Relaxed surfaces of Ru3Al2 (I4/mmm)

Miller indices refer to the conventional cell with roughly a = 3.0 Å, c = 15.4 Å. A slab's termination, or an adsorbate's site, needn't be the most stable one. Unless it was free, the lattice is the bulk crystal's, which may come from another functional.

A (105) slab (16 Al and 24 Ru atoms), relaxed in r2SCAN:
40
Lattice="2.945 0 0 0 21.2885 0 0 0 20.9344" pbc="T T F"
Al 0 10.609 7.087
Al 1.472 21.253 7.087
Ru 1.472 8.545 7.176
Ru 0 19.189 7.176
Al 0 6.405 7.268
Al 1.472 17.049 7.268
Ru 0 2.076 7.445
Ru 1.472 12.72 7.445
Ru 1.472 4.206 7.48
Ru 0 14.85 7.48
Al 0 8.616 9.201
Al 1.472 19.26 9.201
Ru 0 0.122 9.391
Ru 1.472 6.587 9.382
Ru 1.472 10.766 9.391
Ru 0 17.231 9.382
Ru 1.472 2.294 9.512
Al 0 4.517 9.496
Ru 0 12.939 9.512
Al 1.472 15.161 9.496
Al 0 6.586 11.439
Ru 1.472 8.809 11.423
Al 1.472 17.23 11.439
Ru 0 19.453 11.423
Ru 1.472 0.337 11.543
Ru 0 10.981 11.543
Ru 1.472 4.517 11.553
Ru 0 15.161 11.553
Al 0 2.488 11.733
Al 1.472 13.132 11.733
Ru 1.472 6.898 13.454
Ru 0 9.027 13.49
Ru 0 17.542 13.454
Ru 1.472 19.672 13.49
Al 0 4.699 13.666
Al 1.472 15.343 13.666
Al 0 0.494 13.848
Ru 1.472 2.559 13.759
Al 1.472 11.139 13.848
Ru 0 13.203 13.759

A (105) slab with F added as an adsorbate (32 Al, 1 F and 48 Ru atoms, net moment 1.1 μB), relaxed in r2SCAN with the first 40 atoms held:
81
Lattice="5.89 0 0 0 21.2885 0 0 0 20.9344" pbc="T T F"
Al 0 10.609 5.837
Al 2.945 10.609 5.837
Al 1.472 21.253 5.837
Al 4.417 21.253 5.837
Ru 1.472 8.545 5.926
Ru 4.417 8.545 5.926
Ru 0 19.189 5.926
Ru 2.945 19.189 5.926
Al 0 6.405 6.018
Al 2.945 6.405 6.018
Al 1.472 17.049 6.018
Al 4.417 17.049 6.018
Ru 0 2.076 6.195
Ru 2.945 2.076 6.195
Ru 1.472 4.206 6.23
Ru 4.417 4.206 6.23
Ru 1.472 12.72 6.195
Ru 4.417 12.72 6.195
Ru 0 14.85 6.23
Ru 2.945 14.85 6.23
Al 0 8.616 7.951
Al 2.945 8.616 7.951
Al 1.472 19.26 7.951
Al 4.417 19.26 7.951
Ru 0 0.122 8.141
Ru 2.945 0.122 8.141
Ru 1.472 6.587 8.132
Ru 4.417 6.587 8.132
Ru 1.472 10.766 8.141
Ru 4.417 10.766 8.141
Ru 0 17.231 8.132
Ru 2.945 17.231 8.132
Al 0 4.517 8.246
Al 2.945 4.517 8.246
Al 1.472 15.161 8.246
Al 4.417 15.161 8.246
Ru 1.472 2.294 8.262
Ru 4.417 2.294 8.262
Ru 0 12.939 8.262
Ru 2.945 12.939 8.262
Al 0 6.604 10.185
Al 2.945 6.576 10.178
Ru 1.479 8.816 10.17
Ru 4.411 8.816 10.17
Al 1.471 17.229 10.188
Al 4.419 17.229 10.188
Ru 2.946 19.443 10.165
Ru 0 19.453 10.177
Ru 1.483 0.346 10.305
Ru 4.408 0.346 10.305
Ru 1.461 4.511 10.326
Ru 4.429 4.512 10.326
Ru 0 10.98 10.293
Ru 2.945 10.99 10.29
Ru 0 15.16 10.301
Ru 2.945 15.16 10.301
Al 0 2.478 10.445
Al 2.946 2.484 10.513
Al 1.471 13.132 10.485
Al 4.419 13.132 10.485
Ru 1.5 6.933 12.193
Ru 4.389 6.934 12.193
Ru 0 9.038 12.235
Ru 2.945 9.072 12.241
Ru 0 17.517 12.206
Ru 2.945 17.506 12.204
Ru 1.49 19.629 12.235
Ru 4.4 19.63 12.235
Al 2.943 4.672 12.381
Al 5.887 4.869 12.427
Al 1.472 15.329 12.423
Al 4.418 15.329 12.423
Ru 1.389 2.447 12.486
Ru 4.501 2.442 12.484
Ru 0 13.208 12.513
Ru 2.945 13.204 12.512
Al 0.001 0.365 12.563
Al 2.943 0.487 12.596
Al 1.464 11.153 12.602
Al 4.425 11.153 12.602
F 0.001 3.869 13.881

A (105) slab with F added as an adsorbate (32 Al, 1 F and 48 Ru atoms, net moment 0.5 μB), relaxed in r2SCAN with the first 40 atoms held:
81
Lattice="5.89 0 0 0 21.2885 0 0 0 20.9344" pbc="T T F"
Al 0 10.609 5.837
Al 2.945 10.609 5.837
Al 1.472 21.253 5.837
Al 4.417 21.253 5.837
Ru 1.472 8.545 5.926
Ru 4.417 8.545 5.926
Ru 0 19.189 5.926
Ru 2.945 19.189 5.926
Al 0 6.405 6.018
Al 2.945 6.405 6.018
Al 1.472 17.049 6.018
Al 4.417 17.049 6.018
Ru 0 2.076 6.195
Ru 2.945 2.076 6.195
Ru 1.472 4.206 6.23
Ru 4.417 4.206 6.23
Ru 1.472 12.72 6.195
Ru 4.417 12.72 6.195
Ru 0 14.85 6.23
Ru 2.945 14.85 6.23
Al 0 8.616 7.951
Al 2.945 8.616 7.951
Al 1.472 19.26 7.951
Al 4.417 19.26 7.951
Ru 0 0.122 8.141
Ru 2.945 0.122 8.141
Ru 1.472 6.587 8.132
Ru 4.417 6.587 8.132
Ru 1.472 10.766 8.141
Ru 4.417 10.766 8.141
Ru 0 17.231 8.132
Ru 2.945 17.231 8.132
Al 0 4.517 8.246
Al 2.945 4.517 8.246
Al 1.472 15.161 8.246
Al 4.417 15.161 8.246
Ru 1.472 2.294 8.262
Ru 4.417 2.294 8.262
Ru 0 12.939 8.262
Ru 2.945 12.939 8.262
Al 0 6.583 10.189
Al 2.945 6.588 10.19
Ru 1.466 8.802 10.174
Ru 4.424 8.802 10.174
Al 1.476 17.231 10.178
Al 4.414 17.231 10.178
Ru 0 19.461 10.175
Ru 2.945 19.463 10.173
Ru 1.474 0.342 10.291
Ru 4.416 0.342 10.29
Ru 1.473 4.518 10.303
Ru 4.417 4.518 10.303
Ru 0 10.993 10.314
Ru 2.945 10.961 10.282
Ru 0 15.15 10.348
Ru 2.944 15.17 10.322
Al 0 2.489 10.485
Al 2.945 2.489 10.486
Al 1.488 13.123 10.46
Al 4.403 13.123 10.461
Ru 1.47 6.883 12.206
Ru 4.421 6.883 12.206
Ru 0 9.012 12.244
Ru 2.945 9 12.235
Ru 2.946 17.54 12.198
Ru 5.889 17.603 12.152
Ru 1.478 19.699 12.241
Ru 4.412 19.699 12.241
Al 0 4.693 12.423
Al 2.945 4.697 12.425
Ru 0.002 13.086 12.448
Ru 1.472 2.569 12.514
Ru 4.418 2.568 12.514
Ru 2.946 13.216 12.481
Al 1.464 15.363 12.481
Al 4.425 15.36 12.474
Al 0 0.51 12.599
Al 2.945 0.512 12.598
Al 1.501 11.102 12.576
Al 4.391 11.104 12.577
F 0.021 14.994 13.765
